Relaxed surfaces of Al3AsS3 (Cm)

Miller indices refer to the conventional cell with roughly a = 12.7 Å, b = 3.8 Å, c = 6.6 Å, beta = 99.4°. A slab's termination, or an adsorbate's site, needn't be the most stable one. Unless it was free, the lattice is the bulk crystal's, which may come from another functional.

A (001) slab (12 Al, 4 As and 12 S atoms), relaxed in r2SCAN with the first 10 atoms held:
28
Lattice="6.6501 0 0 -2.1391 7.2336 0 0 0 26.9962" pbc="T T F"
S 2.161 0.639 12.282
S 1.091 4.256 12.282
Al 1.117 2.297 13.498
Al 0.047 5.914 13.498
S 5.625 1.663 13.919
S 4.556 5.28 13.919
Al 4.694 3.355 15.248
Al 3.625 6.971 15.248
As 2.366 2.666 15.54
As 1.296 6.283 15.54
S 4.595 1.388 6.878
S 3.598 5.004 7.153
Al 2.481 6.824 8.103
Al 3.575 2.826 8.209
As 1.277 2.331 8.559
Al 4.776 5.344 9.006
As 0.408 6.02 9.064
Al 1.299 0.565 10.092
Al 0.371 3.854 10.09
S 4.733 3.423 10.184
S 3.654 6.932 10.159
Al 2.184 0.617 16.921
Al 1.228 4.322 16.959
S 0.075 0.04 17.182
S -1.028 3.641 17.238
Al 3.644 2.984 18.284
S 3.363 0.923 18.787
S 2.298 4.579 18.854

A (010) slab (18 Al, 6 As and 18 S atoms), relaxed in r2SCAN with the first 14 atoms held:
42
Lattice="6.6278 0 0 -2.0908 12.5817 0 0 0 23.349" pbc="T T F"
Al 0.001 0.002 10.732
S 0.052 2.19 10.732
Al 4.587 2.801 10.732
As 4.477 5.244 10.732
Al 2.25 6.194 10.732
S 2.299 8.466 10.732
S 0.092 11.762 10.732
S 3.344 2.175 12.617
S 1.137 5.471 12.617
Al -1.044 6.293 12.617
S -0.994 8.481 12.617
Al 3.542 9.091 12.617
As 3.432 11.535 12.617
Al 1.204 12.485 12.617
S 6.072 1.852 6.106
As 4.633 5.301 6.618
S 0.094 12.011 6.899
S 2.272 8.39 7.048
Al 0.163 0.134 7.238
Al 4.678 3.023 7.296
Al 2.623 6.3 7.414
Al 5.581 6.237 8.72
S -1 8.427 8.822
Al 3.521 9.034 8.779
As 3.384 11.523 8.821
Al 1.133 12.445 8.789
S 3.336 2.182 8.908
S 1.153 5.354 8.891
S 2.291 8.473 14.441
S 0.045 2.137 14.527
As 4.429 5.232 14.528
S 0.107 11.644 14.458
Al 4.566 2.743 14.57
Al 2.179 6.154 14.56
Al 4.536 12.527 14.629
Al 3.668 0.009 15.935
Al -0.882 6.425 16.111
Al 3.632 9.314 16.053
S 3.317 2.099 16.301
S 1.139 5.721 16.45
As 3.588 11.592 16.731
S 5.027 8.143 17.243

A (001) slab (6 Al, 2 As and 6 S atoms), relaxed in r2SCAN with the first 6 atoms held:
14
Lattice="3.7716 0 0 1.8858 6.3771 0 0 0 25.3878" pbc="T T F"
As 1.886 1.938 10.218
Al 3.772 1.084 11.482
S 1.886 5.312 11.89
S 3.772 2.253 13.498
Al 1.886 1.722 14.714
S 3.772 5.866 15.135
S 3.771 1.143 6.972
Al 1.886 0.665 8.039
S 3.772 4.792 8.618
Al 1.886 4.364 9.874
Al 1.886 5.495 16.437
As 1.886 3.063 16.801
Al 3.772 1.987 17.697
S 1.885 6.359 18.475

A (20-1) slab (9 Al, 3 As and 9 S atoms), relaxed in r2SCAN with the first 7 atoms held:
21
Lattice="3.7716 0 0 1.8858 8.4106 0 0 0 27.7341" pbc="T T F"
S 3.772 4.564 11.917
Al 1.886 3.271 12.432
S 1.886 7.575 13.036
Al 3.772 6.296 13.389
S 1.886 2.339 14.402
As 3.772 5.528 15.686
Al 1.886 4.009 15.817
S 1.886 0.568 6.878
S 3.772 3.531 7.817
Al 1.886 8.133 7.821
Al 1.886 2.532 8.42
S 1.886 6.773 9.44
As 1.886 1.546 10.671
Al 3.772 0.048 10.924
S 3.772 0.208 16.857
Al 3.772 7.322 17.37
S 1.886 3.193 17.965
Al 3.772 1.916 18.439
S 3.772 6.459 19.376
Al 1.886 0.013 20.331
As 3.772 1.405 20.797

A (310) slab (12 Al, 4 As and 12 S atoms), relaxed in r2SCAN with the first 11 atoms held:
28
Lattice="6.6278 0 0 -1.0454 8.4606 0 0 0 25.7381" pbc="T T F"
As 3.432 4.794 11.015
Al 1.204 5.5 11.65
S 5.634 0.001 11.777
Al 3.542 0.455 12.185
S 0.092 3.701 12.569
Al 4.538 4.313 13.119
S 1.253 7.189 13.169
As 3.432 2.272 13.819
Al 1.204 2.978 14.454
S 4.589 5.939 14.582
Al 2.496 6.393 14.99
S 1.152 0.532 7.166
Al 5.716 0.704 7.868
As 3.418 7.171 8.025
S 5.069 2.812 8.11
Al 1.259 7.983 8.753
Al 3.631 2.796 9.692
S 0.098 6.219 9.791
Al 4.507 6.883 10.172
S 2.268 1.187 10.435
S 0.106 1.097 15.225
Al 4.536 1.564 15.948
S 1.229 4.677 15.972
Al 1.556 0.687 16.947
As 2.531 7.949 16.883
S 4.629 3.328 17.346
Al 2.503 3.499 17.431
S 1.247 2.138 18.565
